Relaxed point defects in TeSe (P1)

Each is one defect in a periodic cell, named by the atoms that it adds and removes. Nearby atoms may have rearranged, and its site needn't be the most stable one. Unless it was free, the lattice is the bulk crystal's, which may come from another functional.

One interstitial Zn atom (Se24Te24Zn, charge +2), relaxed in r2SCAN+rVV10:
49
Lattice="10.8462 -3.7906 0.0062 -1.976 -11.4612 0.0257 1.9919 3.6527 -10.9935" pbc="T T T"
Te 4.445 -7.844 -10.967
Te 8.653 -7.839 -10.964
Te 6.487 -4.073 -10.957
Te 10.702 -3.847 -10.927
Te 4.506 -0.024 -10.893
Se 11.346 -6.908 -9.209
Se 4.731 -3.181 -9.188
Se 6.865 0.687 -9.155
Se 9.183 -10.709 -9.126
Se 2.728 -7.013 -9.117
Se 6.989 -6.881 -9.111
Se 8.964 -3.062 -9.11
Se 2.688 0.778 -9.112
Te 11.181 -1.184 -7.388
Te 2.738 -8.906 -7.293
Te 4.74 -5.022 -7.312
Te 9.07 -4.976 -7.32
Te 0.465 -4.947 -7.338
Te 6.792 -1.234 -7.317
Te 2.589 -1.133 -7.328
Te 6.98 -8.76 -7.224
Te 0.249 -7.951 -5.466
Te 4.642 -7.871 -5.48
Te 6.578 -11.635 -5.354
Te 2.232 -3.902 -5.37
Te 10.903 -3.906 -5.41
Te 8.836 -7.669 -5.262
Te 6.517 -3.928 -5.346
Te 4.35 -0.136 -5.323
Se 0.56 -2.677 -3.644
Se 9.369 -10.91 -3.485
Se 4.989 -10.675 -3.469
Se 0.673 -10.65 -3.477
Se 7.119 -6.776 -3.463
Se 4.848 -2.95 -3.503
Se 9.184 -2.944 -3.532
Se 2.727 -6.952 -3.334
Zn 0.545 -6.384 -2.34
Se 9.253 -12.719 -1.753
Se 5.004 -12.394 -1.778
Se 7.183 -8.485 -1.79
Se 4.917 -4.66 -1.83
Se 9.207 -4.614 -1.827
Se 2.718 -0.885 -1.805
Se 2.862 -8.75 -1.739
Se 0.508 -4.098 -1.666
Te -1.92 -11.416 0.02
Te 0.168 -7.892 -0.033
Te 6.627 -3.816 -0.036

One interstitial Zn atom (Se24Te24Zn), loosely relaxed in r2SCAN+rVV10:
49
Lattice="10.8462 -3.7906 0.0062 -1.976 -11.4612 0.0257 1.9919 3.6527 -10.9935" pbc="T T T"
Te 8.677 -0.181 -10.962
Te 9.031 -7.731 -10.92
Te 0.201 -7.626 -10.899
Te 6.178 -4.181 -10.931
Te 2.191 -3.901 -10.895
Te 10.774 -3.91 -10.919
Zn 4.935 -6.851 -10.159
Se 2.666 0.723 -9.167
Se 6.877 0.761 -9.191
Se 9.136 -10.656 -9.085
Se 7.144 -6.985 -9.05
Se 4.634 -3.056 -9.061
Se 9.043 -3.072 -9.104
Se 11.327 -6.794 -9.039
Se 2.783 -6.675 -9.037
Te 2.746 -8.638 -7.312
Te 0.346 -4.939 -7.258
Te 2.618 -1.067 -7.271
Te 11.179 -1.105 -7.34
Te 6.827 -1.029 -7.284
Te 6.936 -8.827 -7.184
Te 4.724 -4.978 -7.198
Te 9.098 -4.914 -7.248
Te 0.165 -7.649 -5.409
Te 6.735 -11.51 -5.302
Te 4.484 -7.684 -5.259
Te 8.771 -7.742 -5.261
Te 2.169 -3.953 -5.286
Te 6.584 -3.932 -5.321
Te 10.932 -3.893 -5.334
Te 4.312 0.031 -5.258
Se 0.469 -10.331 -3.595
Se 9.28 -10.549 -3.478
Se 2.688 -6.699 -3.484
Se 9.263 -2.92 -3.473
Se 5.104 -10.642 -3.399
Se 7.098 -6.787 -3.402
Se 0.42 -3.145 -3.446
Se 4.872 -3.118 -3.442
Se 2.162 -0.574 -1.968
Se 2.583 -8.49 -1.906
Se 9.334 -12.218 -1.753
Se 0.521 -4.825 -1.762
Se 4.986 -4.781 -1.759
Se 5.461 -12.361 -1.743
Se 7.148 -8.492 -1.713
Se 9.334 -4.535 -1.737
Te 2.661 -12.111 -1.131
Te 2.289 -3.847 -0.051

One interstitial Zn atom (Se24Te24Zn, charge +1, atomic moments summing to 0.6 μB), loosely relaxed in r2SCAN+rVV10:
49
Lattice="10.8462 -3.7906 0.0062 -1.976 -11.4612 0.0257 1.9919 3.6527 -10.9935" pbc="T T T"
Te 6.472 -4.08 -10.958
Te 4.469 -7.854 -10.948
Te 10.667 -3.827 -10.921
Te 4.47 -0.025 -10.896
Se 11.35 -6.918 -9.181
Se 4.713 -3.22 -9.179
Se 6.831 0.688 -9.156
Se 9.216 -10.686 -9.139
Se 2.735 -7.005 -9.109
Se 7.085 -6.962 -9.126
Se 8.94 -3.076 -9.086
Se 2.678 0.77 -9.099
Te 11.215 -1.16 -7.391
Te 7.138 -8.869 -7.313
Te 4.75 -5.102 -7.291
Te 0.494 -4.964 -7.327
Te 9.073 -4.999 -7.316
Te 6.776 -1.227 -7.328
Te 2.584 -1.136 -7.325
Te 2.761 -8.847 -7.227
Te 6.598 -11.628 -5.39
Te 0.269 -7.925 -5.439
Te 4.646 -7.803 -5.432
Te 6.52 -3.954 -5.354
Te 2.248 -3.913 -5.351
Te 10.902 -3.898 -5.419
Te 8.855 -7.75 -5.34
Te 4.354 -0.141 -5.323
Se 0.576 -2.67 -3.636
Se 9.295 -10.879 -3.475
Se 0.685 -10.656 -3.469
Se 5.001 -10.62 -3.513
Se 7.11 -6.813 -3.506
Se 4.856 -2.982 -3.502
Se 9.174 -2.943 -3.541
Se 2.543 -6.883 -3.248
Zn 0.442 -6.313 -2.259
Se 9.261 -12.699 -1.774
Se 5.022 -12.344 -1.818
Se 7.177 -8.487 -1.807
Se 4.916 -4.693 -1.83
Se 9.184 -4.607 -1.842
Se 2.756 -0.89 -1.796
Se 2.869 -8.727 -1.747
Se 0.419 -4.017 -1.633
Te -1.905 -11.452 0.008
Te 6.736 -11.492 -0.032
Te 0.161 -7.881 -0.044
Te 6.61 -3.816 -0.032
